Relaxed crystal structures

ZrMoN2 (Pnma), relaxed in r2SCAN+rVV10:
{"group": "Pnma", "cell": {"a": 5.507, "b": 3.044, "c": 10.449}, "sites": [["Zr", "4c", 0.0876, 0.25, 0.152], ["Mo", "4c", 0.4294, 0.25, 0.9069], ["N", "4c", 0.1607, 0.25, 0.7547], ["N", "4c", 0.2773, 0.25, 0.4999]]}

ZrMoN2 (P63/mmc), relaxed in r2SCAN+rVV10:
{"group": "P6_3/mmc", "cell": {"a": 2.937, "c": 11.593}, "sites": [["Zr", "2a", 0, 0, 0], ["Mo", "2c", "1/3", "2/3", 0.25], ["N", "4f", "1/3", "2/3", 0.6401]]}

Mo3Te3Br (R-3), relaxed in r2SCAN+rVV10:
{"group": "R-3", "cell": {"a": 10.61, "c": 11.153}, "sites": [["Mo", "18f", 0.0138, 0.1509, 0.4021], ["Te", "18f", 0.0152, 0.3836, 0.2664], ["Br", "6c", 0, 0, 0.2088]]}

Mo3Te3Se (R-3), relaxed in r2SCAN+rVV10:
{"group": "R-3", "cell": {"a": 9.992, "c": 12.047}, "sites": [["Mo", "18f", 0.0183, 0.1617, 0.4043], ["Te", "18f", -0.006, 0.3653, 0.25], ["Se", "6c", 0, 0, 0.2363]]}

Mo2O3 (R-3c), relaxed in r2SCAN+rVV10:
{"group": "R-3c", "cell": {"a": 4.63, "c": 16.778}, "sites": [["Mo", "12c", 0, 0, 0.1633], ["O", "18e", 0.3338, 0, 0.25]]}

Mo2O3 (P4/mbm), relaxed in r2SCAN+rVV10:
{"group": "P4/mbm", "cell": {"a": 9.527, "c": 2.92}, "sites": [["Mo", "4g", 0.5995, 0.0995, 0], ["Mo", "4h", 0.1433, 0.6433, 0.5], ["O", "4h", 0.7033, 0.2033, 0.5], ["O", "8i", 0.7529, 0.9452, 0]]}
